Relaxed structures from a DFT study of a 4-layer stack of WS2 in AbA BaB AcA CaC stacking; sites lettered from the bottom, anions in capitals

They can include metastable forms, forms that only their symmetry keeps from distorting, and reference structures, such as a clean host or a free molecule. Many lattices were held, and may come from another functional.

A free-standing sheet (8 S and 4 W atoms), relaxed in r2SCAN+rVV10:
12
Lattice="2.7482 -1.5867 0 2.7482 1.5867 0 0 0 37" pbc="T T F"
S 0 0 7.546
W 1.832 0 9.11
S 0 0 10.675
S 1.832 0 13.808
W 0 0 15.373
S 1.832 0 16.938
S 0 0 20.062
W 3.664 0 21.626
S 0 0 23.192
S 3.664 0 26.325
W 0 0 27.89
S 3.664 0 29.455

A free-standing sheet (8 S and 4 W atoms), relaxed in rev-vdW-DF2:
12
Lattice="2.7455 -1.5851 0 2.7455 1.5851 0 0 0 37" pbc="T T F"
S 0 0 7.601
W 1.83 0 9.179
S 0 0 10.759
S 1.83 0 13.816
W 0 0 15.396
S 1.83 0 16.975
S 0 0 20.025
W 3.661 0 21.604
S 0 0 23.184
S 3.661 0 26.24
W 0 0 27.82
S 3.661 0 29.399

A free-standing sheet (8 S and 4 W atoms), relaxed in optB86b-vdW:
12
Lattice="2.7439 -1.5842 0 2.7439 1.5842 0 0 0 37" pbc="T T F"
S 0 0 7.575
W 1.829 0 9.154
S 0 0 10.735
S 1.829 0 13.808
W 0 0 15.389
S 1.829 0 16.969
S 0 0 20.032
W 3.659 0 21.611
S 0 0 23.192
S 3.659 0 26.265
W 0 0 27.846
S 3.659 0 29.425

A free-standing sheet (8 S and 4 W atoms), relaxed in LDA:
12
Lattice="2.7114 -1.5654 0 2.7114 1.5654 0 0 0 37" pbc="T T F"
S 0 0 7.819
W 1.808 0 9.383
S 0 0 10.95
S 1.808 0 13.896
W 0 0 15.463
S 1.808 0 17.029
S 0 0 19.972
W 3.615 0 21.538
S 0 0 23.105
S 3.615 0 26.049
W 0 0 27.616
S 3.615 0 29.18
